Relaxed structures from a DFT study of SiMe4 adsorbed on amorphous Si3N4 with 4.3 NH2 and 4.3 NH per nm²

They can include metastable forms and reference structures, such as a clean host or a free molecule. Learned potentials proposed many of the starting structures, and made any amorphous part.

A slab (C4H40N46Si32), relaxed in r2SCAN+rVV10 with the first 39 atoms held:
122
Lattice="10.7284 0 0 0.5929 10.8538 0 0 0 30" pbc="T T F"
H 2.188 4.547 5
H 5.754 2.33 5.18
H 10.494 4.261 5.169
H 3.997 7.335 5.398
H 6.981 8.052 5.417
H 3.483 2.948 5.589
H 6.258 10.457 5.727
H 5.228 4.859 5.786
Si 1.007 4.577 5.898
H 1.956 8.568 6.009
H 10.335 1.802 6.179
N 3.734 6.919 6.282
Si 5.192 1.868 6.478
N 3.711 2.662 6.536
N 8.811 6.255 6.483
H 2.967 10.382 6.474
N 5.474 0.144 6.553
H 8.732 0.884 6.606
H 11.187 8.916 6.608
N 0.959 6.191 6.706
Si 7.428 7.49 6.714
N 8.138 0.096 6.828
Si 4.791 5.75 6.882
Si 2.231 7.385 6.867
N 10.335 8.554 7.019
N 1.193 3.546 7.276
Si 10.277 6.88 7.401
N 3.258 10.443 7.433
Si 10.619 2.415 7.501
N 6.178 6.616 7.522
Si 6.697 0.455 7.707
N 6.376 2.136 7.84
Si 2.889 3.427 7.774
Si 9.291 9.658 7.783
Si 8.696 4.95 7.914
N 7.897 8.588 7.904
N 9.094 3.269 7.985
N 3.942 4.813 8.137
N 2.371 7.853 8.543
Si 2.26 0.795 8.615
N 0.538 1.138 8.561
Si 3.484 9.26 8.628
Si 7.496 3.029 8.839
N 9.803 5.959 8.787
N 7.274 4.741 8.892
N 3.077 2.26 8.996
N 4.979 8.626 8.997
Si 6.637 8.918 9.037
Si 6.422 6.199 9.215
N 7.1 10.531 9.344
N 9.641 10.523 9.315
Si 3.916 5.097 9.823
N 3.424 10.558 9.807
Si 10.522 0.269 9.896
Si 1.962 7.068 10.098
N 7.031 7.591 10.099
N 5.011 6.283 10.248
N 2.29 5.346 10.264
N 7.786 2.46 10.46
Si 10.042 5.742 10.45
Si 8.421 10.34 10.511
Si 3.652 2.448 10.621
N 4.63 3.792 10.598
Si 4.702 7.944 10.612
N 0.962 9.682 10.606
N 10.531 4.112 10.833
N 11.11 7.056 10.757
N 3.033 7.995 11.137
N 4.739 1.268 11.24
N 10.477 1.354 11.27
Si 9.434 2.774 11.277
Si 4.377 10.705 11.259
Si 1.47 4.263 11.397
Si 10.635 8.576 11.419
N 8.958 8.862 11.37
Si 6.447 1.775 11.544
H 5.074 4.022 11.481
N 8.732 6.026 11.514
Si 7.919 7.508 11.539
N 2.221 2.692 11.578
N 5.256 9.275 11.59
Si 2.143 9.369 11.83
N 7.38 0.388 11.9
Si 1.266 1.4 12.224
H 8.574 5.32 12.225
N 2.94 10.831 12.314
H 5.782 9.132 12.446
H 7.836 10.668 12.721
N 6.187 2.866 12.835
N 9.004 3.199 12.91
N 0.86 8.816 12.872
N 1.625 4.981 12.951
N 7.028 7.635 13.027
H 1.35 5.946 13.064
H 6.914 3.462 13.198
H 6.322 6.93 13.2
H 8.57 2.437 13.42
H 5.381 2.763 13.43
H 9.849 3.44 13.42
H 0.965 8.155 13.628
N 0.787 1.836 13.831
H 1.377 4.421 13.754
H 3.746 7.717 13.802
H 7.615 7.704 13.849
H 10.738 1.291 14.183
H 4.832 10.696 14.256
H 1.547 1.74 14.495
C 3.899 7.506 14.864
H 6.196 9.796 14.94
H 4.809 6.905 14.952
H 1.954 10.109 15.056
H 3.072 6.87 15.192
C 5.241 10.272 15.177
H 4.847 0.242 15.868
Si 4.024 9.052 15.917
C 2.34 9.861 16.048
H 1.619 9.198 16.532
H 2.387 10.781 16.638
H 5.604 8.103 17.593
C 4.608 8.551 17.628
H 3.933 7.817 18.076
H 4.656 9.41 18.302

A slab (C4H40N46Si32), relaxed in r2SCAN+rVV10 with the first 39 atoms held:
122
Lattice="10.7284 0 0 0.5929 10.8538 0 0 0 30" pbc="T T F"
H 2.188 4.547 5
H 5.754 2.33 5.18
H 10.494 4.261 5.169
H 3.997 7.335 5.398
H 6.981 8.052 5.417
H 3.483 2.948 5.589
H 6.258 10.457 5.727
H 5.228 4.859 5.786
Si 1.007 4.577 5.898
H 1.956 8.568 6.009
H 10.335 1.802 6.179
N 3.734 6.919 6.282
Si 5.192 1.868 6.478
N 3.711 2.662 6.536
N 8.811 6.255 6.483
H 2.967 10.382 6.474
N 5.474 0.144 6.553
H 8.732 0.884 6.606
H 11.187 8.916 6.608
N 0.959 6.191 6.706
Si 7.428 7.49 6.714
N 8.138 0.096 6.828
Si 4.791 5.75 6.882
Si 2.231 7.385 6.867
N 10.335 8.554 7.019
N 1.193 3.546 7.276
Si 10.277 6.88 7.401
N 3.258 10.443 7.433
Si 10.619 2.415 7.501
N 6.178 6.616 7.522
Si 6.697 0.455 7.707
N 6.376 2.136 7.84
Si 2.889 3.427 7.774
Si 9.291 9.658 7.783
Si 8.696 4.95 7.914
N 7.897 8.588 7.904
N 9.094 3.269 7.985
N 3.942 4.813 8.137
N 2.371 7.853 8.543
Si 2.26 0.794 8.616
N 0.538 1.138 8.562
Si 3.485 9.26 8.627
Si 7.497 3.029 8.839
N 9.803 5.956 8.785
N 7.273 4.74 8.89
N 3.076 2.261 8.997
N 4.979 8.625 8.997
Si 6.638 8.919 9.037
Si 6.424 6.199 9.216
N 7.1 10.531 9.344
N 9.642 10.523 9.315
Si 3.919 5.096 9.823
N 3.425 10.557 9.807
Si 10.521 0.272 9.898
Si 1.96 7.07 10.095
N 7.03 7.593 10.1
N 5.013 6.282 10.248
N 2.295 5.349 10.275
Si 10.041 5.744 10.449
N 7.788 2.461 10.46
Si 8.422 10.34 10.511
Si 3.648 2.447 10.624
N 4.628 3.791 10.6
Si 4.705 7.943 10.612
N 0.963 9.689 10.612
N 11.105 7.065 10.735
N 10.533 4.114 10.831
N 3.034 7.989 11.143
N 4.738 1.268 11.244
N 10.475 1.357 11.271
Si 9.436 2.779 11.279
Si 4.376 10.704 11.261
Si 1.462 4.267 11.4
Si 10.637 8.575 11.416
N 8.959 8.865 11.371
Si 6.448 1.777 11.542
H 5.089 4.01 11.478
N 8.722 6.021 11.502
Si 7.922 7.509 11.537
N 2.217 2.694 11.582
N 5.256 9.274 11.592
Si 2.14 9.364 11.835
N 7.38 0.39 11.901
Si 1.264 1.397 12.227
H 8.606 5.342 12.245
N 2.941 10.828 12.316
H 5.786 9.13 12.444
H 7.836 10.668 12.72
N 6.193 2.886 12.822
N 9.018 3.212 12.914
N 0.862 8.792 12.872
N 1.495 5.027 12.951
H 1.998 5.899 13.026
N 7.038 7.636 13.031
H 6.954 3.44 13.187
H 6.358 6.908 13.218
H 9.849 3.53 13.404
H 8.633 2.444 13.452
H 5.439 2.724 13.47
H 0.969 8.066 13.567
H 1.672 4.432 13.748
N 0.791 1.82 13.837
H 3.747 7.735 13.811
H 7.637 7.725 13.843
H 10.706 1.317 14.17
H 4.817 10.706 14.241
H 1.535 1.668 14.508
C 3.885 7.515 14.873
H 6.187 9.799 14.905
H 4.782 6.897 14.969
H 1.934 10.089 15.074
H 3.039 6.906 15.205
C 5.238 10.28 15.156
H 4.859 0.249 15.845
Si 4.028 9.068 15.919
C 2.344 9.871 16.063
H 1.637 9.216 16.58
H 2.397 10.806 16.628
H 5.634 8.126 17.573
C 4.638 8.575 17.622
H 3.97 7.845 18.087
H 4.698 9.438 18.289

A slab (C4H40N46Si32), relaxed in r2SCAN+rVV10 with the first 39 atoms held:
122
Lattice="10.7284 0 0 0.5929 10.8538 0 0 0 30" pbc="T T F"
H 2.188 4.547 5
H 5.754 2.33 5.18
H 10.494 4.261 5.169
H 3.997 7.335 5.398
H 6.981 8.052 5.417
H 3.483 2.948 5.589
H 6.258 10.457 5.727
H 5.228 4.859 5.786
Si 1.007 4.577 5.898
H 1.956 8.568 6.009
H 10.335 1.802 6.179
N 3.734 6.919 6.282
Si 5.192 1.868 6.478
N 3.711 2.662 6.536
N 8.811 6.255 6.483
H 2.967 10.382 6.474
N 5.474 0.144 6.553
H 8.732 0.884 6.606
H 11.187 8.916 6.608
N 0.959 6.191 6.706
Si 7.428 7.49 6.714
N 8.138 0.096 6.828
Si 4.791 5.75 6.882
Si 2.231 7.385 6.867
N 10.335 8.554 7.019
N 1.193 3.546 7.276
Si 10.277 6.88 7.401
N 3.258 10.443 7.433
Si 10.619 2.415 7.501
N 6.178 6.616 7.522
Si 6.697 0.455 7.707
N 6.376 2.136 7.84
Si 2.889 3.427 7.774
Si 9.291 9.658 7.783
Si 8.696 4.95 7.914
N 7.897 8.588 7.904
N 9.094 3.269 7.985
N 3.942 4.813 8.137
N 2.371 7.853 8.543
Si 2.26 0.795 8.615
N 0.538 1.134 8.557
Si 3.486 9.26 8.628
Si 7.497 3.03 8.835
N 9.803 5.96 8.787
N 7.273 4.74 8.89
N 3.072 2.262 9
N 4.98 8.626 8.999
Si 6.639 8.917 9.04
Si 6.424 6.199 9.215
N 7.101 10.531 9.345
N 9.643 10.515 9.316
Si 3.915 5.099 9.823
N 3.427 10.559 9.807
Si 10.523 0.265 9.893
Si 1.962 7.07 10.102
N 7.039 7.588 10.097
N 5.013 6.284 10.247
N 2.289 5.348 10.268
Si 10.041 5.743 10.449
N 7.791 2.46 10.452
Si 8.422 10.339 10.513
Si 3.649 2.449 10.626
N 4.624 3.794 10.599
Si 4.701 7.944 10.615
N 0.964 9.683 10.613
N 10.534 4.113 10.828
N 11.108 7.058 10.763
N 3.034 7.995 11.141
N 4.741 1.271 11.244
N 10.478 1.356 11.259
Si 9.437 2.776 11.267
Si 4.381 10.706 11.259
Si 1.469 4.262 11.4
Si 10.635 8.578 11.428
N 8.956 8.864 11.383
Si 6.453 1.782 11.536
H 5.08 4.02 11.478
N 8.726 6.019 11.508
Si 7.919 7.505 11.542
N 2.22 2.692 11.591
N 5.264 9.277 11.587
Si 2.146 9.366 11.837
N 7.386 0.396 11.898
Si 1.261 1.392 12.224
H 8.593 5.322 12.234
N 2.946 10.832 12.315
H 5.757 9.109 12.458
H 7.84 10.68 12.721
N 6.206 2.896 12.808
N 9.012 3.202 12.903
N 0.862 8.819 12.88
N 1.609 4.969 12.962
N 7.03 7.62 13.031
H 1.281 5.914 13.096
H 6.948 3.485 13.151
H 6.414 6.85 13.261
H 8.579 2.439 13.412
H 5.421 2.795 13.431
H 9.861 3.438 13.408
H 0.969 8.157 13.635
N 0.736 1.788 13.826
H 1.406 4.382 13.759
H 7.604 7.829 13.838
H 5.823 10.824 13.97
H 10.659 1.244 14.114
H 3.512 2.459 14.399
H 1.456 1.661 14.526
C 5.564 0.013 15.01
H 6.466 0.63 15.045
H 2.96 10.335 14.955
H 6.423 9.853 15.319
C 3.778 2.447 15.461
H 4.629 3.122 15.595
H 2.941 2.883 16.013
C 3.296 10.457 15.988
Si 4.198 0.723 16.078
H 3.538 9.465 16.381
H 2.46 10.844 16.577
C 4.783 0.846 17.853
H 5.664 1.486 17.941
H 5.64 10.717 18.25
H 4.005 1.262 18.498

A slab (C4H40N46Si32), relaxed in r2SCAN+rVV10 with the first 39 atoms held:
122
Lattice="10.7284 0 0 0.5929 10.8538 0 0 0 30" pbc="T T F"
H 2.188 4.547 5
H 5.754 2.33 5.18
H 10.494 4.261 5.169
H 3.997 7.335 5.398
H 6.981 8.052 5.417
H 3.483 2.948 5.589
H 6.258 10.457 5.727
H 5.228 4.859 5.786
Si 1.007 4.577 5.898
H 1.956 8.568 6.009
H 10.335 1.802 6.179
N 3.734 6.919 6.282
Si 5.192 1.868 6.478
N 3.711 2.662 6.536
N 8.811 6.255 6.483
H 2.967 10.382 6.474
N 5.474 0.144 6.553
H 8.732 0.884 6.606
H 11.187 8.916 6.608
N 0.959 6.191 6.706
Si 7.428 7.49 6.714
N 8.138 0.096 6.828
Si 4.791 5.75 6.882
Si 2.231 7.385 6.867
N 10.335 8.554 7.019
N 1.193 3.546 7.276
Si 10.277 6.88 7.401
N 3.258 10.443 7.433
Si 10.619 2.415 7.501
N 6.178 6.616 7.522
Si 6.697 0.455 7.707
N 6.376 2.136 7.84
Si 2.889 3.427 7.774
Si 9.291 9.658 7.783
Si 8.696 4.95 7.914
N 7.897 8.588 7.904
N 9.094 3.269 7.985
N 3.942 4.813 8.137
N 2.371 7.853 8.543
Si 2.255 0.796 8.612
N 0.535 1.142 8.566
Si 3.473 9.262 8.639
Si 7.491 3.032 8.843
N 9.794 5.971 8.789
N 7.276 4.75 8.9
N 3.074 2.263 8.996
N 4.974 8.641 8.991
Si 6.623 8.93 9.008
Si 6.405 6.203 9.219
N 7.103 10.533 9.339
N 9.651 10.519 9.302
Si 3.916 5.083 9.822
N 3.396 10.564 9.811
Si 10.525 0.262 9.9
Si 2 7.074 10.111
N 6.94 7.64 10.146
N 4.995 6.275 10.229
N 2.299 5.341 10.272
Si 10.051 5.749 10.449
N 7.77 2.456 10.464
Si 8.435 10.295 10.485
Si 3.641 2.438 10.623
N 4.633 3.779 10.611
Si 4.779 7.948 10.631
N 0.959 9.675 10.618
N 10.524 4.106 10.804
N 0.412 7.043 10.758
N 3.076 8.019 11.142
N 4.718 1.244 11.226
N 10.452 1.349 11.276
Si 9.422 2.781 11.267
N 8.968 8.82 11.309
Si 4.324 10.701 11.279
Si 1.456 4.259 11.387
Si 10.641 8.552 11.413
Si 6.426 1.735 11.528
H 5.042 4.042 11.499
N 8.756 6.042 11.529
N 2.209 2.689 11.58
Si 7.897 7.493 11.561
N 5.221 9.286 11.695
H 6.185 9.578 11.83
N 7.27 0.276 11.856
Si 2.134 9.355 11.853
H 8.504 5.272 12.141
Si 1.244 1.401 12.233
N 2.906 10.833 12.328
H 8.168 10.84 12.771
N 6.223 2.737 12.893
N 8.99 3.252 12.882
N 1.569 4.979 12.943
N 0.846 8.791 12.878
H 1.248 5.931 13.048
N 6.981 7.434 13.001
H 6.835 3.501 13.13
H 6.221 8.055 13.23
H 8.483 2.565 13.427
H 5.356 2.728 13.404
H 9.83 3.483 13.404
H 0.951 8.128 13.631
H 1.314 4.411 13.739
N 0.759 1.851 13.832
H 7.418 7.047 13.823
H 10.723 1.291 14.192
H 3.445 3.518 14.299
H 3.527 6.589 14.261
H 6.234 5.221 14.414
H 1.525 1.79 14.494
C 3.529 3.509 15.39
C 3.5 6.58 15.353
C 6.159 5.077 15.494
H 4.065 2.608 15.703
H 2.449 6.597 15.659
H 3.964 7.499 15.721
H 2.512 3.442 15.789
H 6.668 4.144 15.753
Si 4.363 5.063 16.029
H 6.703 5.894 15.976
C 4.28 5.061 17.901
H 4.8 4.196 18.321
H 3.247 5.025 18.255
H 4.741 5.958 18.32
